Relaxed structures: R3m GeTe(11-20) on F-43m InAs(110)

1 cell of GeTe(11-20) on 1 of InAs(110), with [1-10-1] along [1-10]; the film is strained by +3.1% and −1.9% in the plane and +0.1% along its normal. The learned potential PET-MAD placed the film on the substrate, for up to three pairs of terminations. DFT then relaxed up to 6 Å on each side of the interface, with the rest of the substrate held and the rest of the film rigid, and the same atoms of each slab alone.

The interface (11 As, 11 Ge, 11 In and 11 Te atoms), relaxed in r2SCAN+rVV10:
44
Lattice="4.3047 0 0 0 6.0877 0 0 0 60.48" pbc="T T F"
As 2.158 1.722 7.735
In 0.003 0.433 8.468
In 2.162 3.034 10.047
As 0.009 4.554 10.169
In 0.003 0.021 12.321
As 2.156 1.553 12.262
In 2.152 3.044 14.439
As 0 4.566 14.439
In 0 0 16.591
As 2.152 1.522 16.591
In 2.152 3.044 18.743
As 0 4.566 18.743
In 0 0 20.896
As 2.152 1.522 20.896
In 2.152 3.044 23.048
As 0 4.566 23.048
In 0 0.02 25.171
As 2.152 1.535 25.219
As 4.292 4.533 27.281
In 2.14 3.028 27.408
In 0.031 0.078 29.304
As 2.184 1.611 29.624
Te 0.561 4.861 31.832
Ge 0.798 2.091 31.853
Ge 2.905 5.095 33.841
Te 2.688 1.899 33.856
Te 0.544 4.917 35.944
Ge 0.801 2.084 35.973
Te 2.691 1.887 38.035
Ge 2.982 5.063 38.032
Ge 0.829 2.019 40.121
Te 0.538 4.93 40.124
Te 2.691 1.887 42.214
Ge 2.982 5.063 42.211
Ge 0.829 2.019 44.301
Te 0.538 4.93 44.303
Te 2.691 1.887 46.393
Ge 2.982 5.063 46.39
Ge 0.719 2.163 48.375
Te 0.549 4.887 48.452
Te 2.636 1.844 50.687
Ge 2.767 5.047 50.863
Ge 0.518 2.143 52.494
Te 0.527 4.85 52.728

The strained slab of R3m GeTe(11-20) alone (11 Ge and 11 Te atoms), relaxed in r2SCAN+rVV10:
22
Lattice="4.3047 0 0 0 6.0877 0 0 0 34.56" pbc="T T F"
Te 0.478 4.853 6.844
Ge 0.466 2.193 7.065
Ge 2.734 5.051 8.72
Te 2.589 1.853 8.877
Te 0.514 4.875 11.013
Ge 0.686 2.159 11.145
Te 2.679 1.867 13.108
Ge 2.97 5.044 13.105
Ge 0.817 2 15.195
Te 0.526 4.911 15.197
Te 2.679 1.867 17.287
Ge 2.97 5.044 17.284
Ge 0.817 2 19.374
Te 0.526 4.911 19.377
Te 2.679 1.867 21.466
Ge 2.97 5.044 21.463
Ge 0.706 2.144 23.448
Te 0.536 4.868 23.526
Te 2.624 1.824 25.76
Ge 2.755 5.028 25.936
Ge 0.505 2.124 27.567
Te 0.515 4.831 27.802
